Relaxed surfaces of OsTi7Ge16O48 (P2)

Miller indices refer to the conventional cell with roughly a = 10.0 Å, b = 8.9 Å, c = 11.1 Å, beta = 110.0°. A slab's termination, or an adsorbate's site, needn't be the most stable one. Unless it was free, the lattice is the bulk crystal's, which may come from another functional.

A (100) slab (32 Ge, 96 O, 2 Os and 14 Ti atoms, net moment 4 μB), relaxed in r2SCAN with the first 84 atoms held:
144
Lattice="8.8778 0 0 0 11.13 0 0 0 33.2642" pbc="T T F"
O 8.274 3.851 11.846
O 0.614 6.631 11.835
O 8.234 9.407 11.825
O 0.646 1.081 11.869
O 4.607 2.146 12.079
O 4.251 4.943 12.087
O 4.638 7.721 12.086
O 2.062 8.886 12.121
O 4.332 10.496 12.07
O 2.043 3.337 12.173
O 6.839 6.086 12.158
O 6.954 0.661 12.302
Ge 5.266 0.677 12.734
Ge 3.698 9.029 12.731
Ge 3.691 3.447 12.751
Ge 5.202 6.23 12.754
Ge 0.735 1.073 13.642
Ge 8.093 3.846 13.603
Ge 0.752 6.625 13.597
Ge 8.092 9.42 13.602
O 2.381 1.21 14.2
O 6.456 3.981 14.183
O 2.382 6.77 14.194
O 8.654 7.911 14.231
O 6.464 9.555 14.192
O 8.692 2.38 14.307
O 0.166 5.141 14.262
O 0.217 10.672 14.253
O 5.03 0.656 14.497
O 3.824 3.442 14.509
O 5.03 6.218 14.511
O 3.825 9.005 14.495
Ti 3.531 1.721 15.517
Ti 5.318 4.49 15.523
Ti 3.527 7.286 15.517
Ti 5.318 10.082 15.51
O 3.824 -0.001 16.524
O 5.03 2.786 16.536
O 3.825 5.566 16.538
O 5.03 8.353 16.522
O 8.692 1.061 16.726
O 2.381 2.231 16.833
O 0.217 3.9 16.78
O 6.464 5.016 16.841
O 8.654 6.66 16.802
O 2.382 7.802 16.84
O 0.166 9.431 16.772
O 6.456 10.59 16.85
Ge 0.735 2.368 17.391
Ge 8.092 5.151 17.431
Ge 0.752 7.946 17.436
Ge 8.093 10.726 17.431
Ge 5.266 2.764 18.299
Ge 3.698 5.542 18.303
Ge 5.202 8.342 18.279
Ge 3.691 11.124 18.283
O 6.954 2.78 18.732
O 2.043 0.104 18.86
O 2.062 5.686 18.912
O 4.638 6.851 18.947
O 6.839 8.486 18.876
O 4.251 9.629 18.947
O 4.607 1.295 18.955
O 4.332 4.076 18.963
O 0.646 2.361 19.164
O 8.234 5.165 19.208
O 0.614 7.941 19.198
O 8.274 10.72 19.188
Ti 0.935 0.627 20.183
Os 8.09 3.442 20.205
Ti 0.935 6.256 20.227
Ti 7.967 9.007 20.205
O 8.234 1.718 21.201
O 0.646 4.523 21.245
O 8.274 7.293 21.222
O 0.614 10.073 21.211
O 4.332 2.807 21.446
O 4.638 0.032 21.463
O 2.062 1.197 21.497
O 4.607 5.588 21.455
O 2.043 6.779 21.549
O 4.251 8.385 21.463
O 6.839 9.527 21.534
O 6.954 4.103 21.678
O 8.407 2.909 7.225
O 0.475 5.683 7.217
O 8.432 8.475 7.24
O 0.508 0.159 7.264
O 2.259 3.449 7.33
O 6.63 6.263 7.325
O 2.275 9.069 7.333
O 6.668 0.587 7.441
Ge 8.196 1.306 7.889
Ge 0.701 4.073 7.862
Ge 8.2 6.855 7.866
Ge 0.704 9.659 7.866
O 4.797 3.912 8.216
O 4.084 6.689 8.239
O 4.118 1.126 8.26
O 4.802 9.466 8.305
Ge 3.482 2.757 8.404
Ge 5.416 5.552 8.391
Ge 3.473 8.336 8.406
Ge 5.433 11.105 8.549
O 8.437 1.564 9.65
O 0.414 4.246 9.618
O 8.472 7.006 9.621
O 0.413 9.849 9.635
O 2.372 8.001 9.74
O 2.432 2.484 9.789
O 6.453 5.237 9.774
O 6.259 10.818 10.058
Os 8.031 -0.001 10.83
Ti 0.987 2.788 10.819
Ti 7.901 5.517 10.806
Ti 0.966 8.288 10.814
Ge 3.685 1.34 22.051
Ge 5.28 4.117 22.054
Ge 3.679 6.887 22.078
Ge 5.216 9.67 22.079
Ge 8.036 1.72 23.019
Ge 8.05 7.271 23.014
Ge 0.795 10.053 23.01
Ge 0.78 4.501 23.057
O 8.695 0.228 23.617
O 0.158 2.992 23.654
O 8.723 5.817 23.697
O 6.456 7.351 23.722
O 0.126 8.583 23.65
O 2.377 10.136 23.744
O 3.673 1.348 23.795
O 6.457 1.787 23.751
O 5.153 4.113 23.804
O 2.37 4.577 23.773
O 3.686 6.896 23.82
O 5.176 9.687 23.82
Ti 4.976 2.059 24.887
Ti 3.859 4.836 24.886
Ti 5.003 7.614 24.897
Ti 3.848 10.395 24.891
O 4.777 0.571 25.867
O 4.041 3.352 25.874
O 4.821 6.133 25.872
O 4.042 8.911 25.869

A (110) slab (32 Ge, 96 O, 2 Os and 14 Ti atoms, net moment 4 μB), relaxed in r2SCAN with the first 48 atoms held:
144
Lattice="11.13 0 0 3.4416 12.9123 0 0 0 27.1295" pbc="T T F"
O 5.141 2.607 11.339
O 12.425 9.068 11.337
O 10.672 2.636 11.382
O 6.851 9.084 11.365
Ge 1.073 2.548 12.178
Ge 6.625 2.527 12.221
Ge 8.342 8.987 12.234
Ge 2.764 9.046 12.267
O 3.851 0.323 12.441
O 9.407 0.281 12.426
O 5.566 6.776 12.431
O 11.129 6.764 12.44
Ti 1.721 5.832 12.92
Ti 7.286 5.829 12.917
Ti 9.007 12.286 12.917
O 1.21 4.085 12.99
O 6.77 4.082 12.995
O 8.486 10.545 13.012
Os 3.442 12.371 13.007
O 13.91 10.52 13.195
O 1.081 1.2 13.332
O 6.631 1.153 13.333
O 2.786 7.603 13.307
O 8.353 7.593 13.317
O 3.442 5.302 13.825
O 9.005 5.292 13.835
O 5.165 11.746 13.797
O 10.72 11.758 13.84
O 3.337 2.381 14.138
O 5.016 8.811 14.139
O 10.59 8.811 14.127
Ti 2.815 0.658 14.243
O 8.886 2.356 14.188
Ti 4.49 7.065 14.213
Ti 10.082 7.056 14.222
Ti 8.315 0.627 14.273
O 6.218 6.133 14.7
O 11.786 6.122 14.709
O 7.941 12.604 14.717
O 13.491 12.601 14.763
Ge 3.447 3.933 14.938
Ge 5.151 10.358 14.916
Ge 10.726 10.359 14.917
Ge 9.029 3.924 14.956
O 4.943 3.836 15.801
O 6.66 10.288 15.756
O 12.191 10.259 15.836
O 10.496 3.88 15.871
O 5.531 5.797 7.286
O 11.109 5.792 7.27
O 7.267 12.245 7.261
O 12.85 12.23 7.272
O 4.924 2.702 7.514
O 10.523 2.691 7.501
O 6.661 9.151 7.492
O 12.236 9.157 7.544
Ti 4.653 0.878 7.972
Ti 10.262 0.861 7.962
Ti 6.357 7.35 7.993
Ti 11.941 7.339 7.99
Ge 5.299 4.291 8.212
Ge 10.872 4.286 8.195
Ge 7.028 10.743 8.195
Ge 12.611 10.751 8.238
O 0.704 0.174 8.441
O 6.246 0.208 8.447
O 2.402 6.657 8.454
O 7.947 6.672 8.469
O 1.242 4.1 9.105
O 6.81 4.096 9.1
O 8.545 10.55 9.077
O 2.965 10.578 9.169
O 4.041 4.528 9.417
O 9.598 4.518 9.388
O 5.77 10.955 9.396
O 11.332 11 9.42
O 9.441 0.804 9.546
Ge 2.481 5.257 9.534
Ge 8.046 5.258 9.527
Ge 9.768 11.717 9.524
O 3.848 0.792 9.559
O 5.531 7.318 9.572
O 11.13 7.258 9.573
Ge 4.23 11.722 9.59
Ge 3.823 1.505 11.136
Ge 9.403 1.493 11.127
O 7.929 2.389 11.1
O 2.39 2.468 11.071
O 9.647 8.894 11.108
O 7.828 5.848 11.177
O 2.256 5.859 11.177
Ge 5.519 8.003 11.165
Ge 11.107 7.972 11.153
O 4.106 8.994 11.174
O 9.535 12.313 11.174
O 4.118 12.496 11.159
O 2.265 0.586 15.977
O 7.731 0.556 15.981
O 2.114 3.982 16.023
Ge 6.252 4.949 15.998
O 3.975 7.023 15.97
O 9.558 6.991 15.991
O 9.412 10.462 16.033
Ge 13.52 11.338 15.999
Ge 7.964 11.392 15.99
O 7.706 4.022 16.062
Ge 11.826 4.977 16.057
O 3.893 10.502 16.086
Ge 7.494 1.144 17.625
Ge 2.007 1.159 17.621
O 6.209 5.637 17.591
Ge 3.757 7.652 17.601
Ge 9.319 7.664 17.604
O 7.925 12.081 17.582
O 13.438 12.08 17.568
O 11.549 1.84 17.679
O 5.958 1.914 17.74
O 12.062 5.66 17.667
O 7.748 8.367 17.723
O 13.362 8.455 17.678
O 10.564 8.842 17.923
O 8.762 2.287 18.01
O 5.001 8.803 18.036
O 3.189 2.356 18.1
O 3.822 6.272 18.711
O 5.53 12.675 18.704
O 11.028 12.67 18.711
Ge 12.054 8.635 18.84
Ge 10.274 2.038 18.859
O 9.368 6.378 18.854
Ge 6.498 8.603 18.938
Ge 4.716 2.164 18.963
Os 10.974 5.478 19.206
Ti 5.403 5.574 19.175
Ti 7.129 12.009 19.171
Ti 12.637 11.991 19.15
O 10.653 3.64 19.569
O 5.108 3.751 19.647
O 6.872 10.192 19.639
O 12.4 10.2 19.61
O 11.788 7.186 19.807
O 10.056 0.608 19.874
O 4.502 0.652 19.885
O 6.255 7.109 19.88
